Relaxed crystal structures

BiOI (I4/mmm), relaxed in r2SCAN+rVV10:
{"group": "I4/mmm", "cell": {"a": 3.982, "c": 20.567}, "sites": [["Bi", "4e", 0, 0, 0.3094], ["O", "4d", 0, 0.5, 0.25], ["I", "4e", 0, 0, 0.1005]]}

SbOI (P4/nmm), relaxed in r2SCAN+rVV10:
{"group": "P4/nmm", "origin": 2, "cell": {"a": 3.881, "c": 9.187}, "sites": [["Sb", "2c", 0.25, 0.25, 0.1285], ["O", "2a", 0.75, 0.25, 0], ["I", "2c", 0.25, 0.25, 0.6724]]}

SbOI (C2/m), relaxed in r2SCAN+rVV10:
{"group": "C2/m", "cell": {"a": 5.689, "b": 5.723, "c": 9.111, "beta": 86.99}, "sites": [["Sb", "4i", 0.1748, 0, 0.133], ["O", "4g", 0, 0.2262, 0], ["I", "4i", 0.2542, 0, 0.6685]]}

SbTeI (C2/m), relaxed in r2SCAN+rVV10:
{"group": "C2/m", "cell": {"a": 14.684, "b": 4.25, "c": 9.354, "beta": 132.81}, "sites": [["Sb", "4i", 0.3678, 0, -0.0091], ["Te", "4i", 0.3239, 0, 0.2432], ["I", "4i", 0.0807, 0, 0.2972]]}
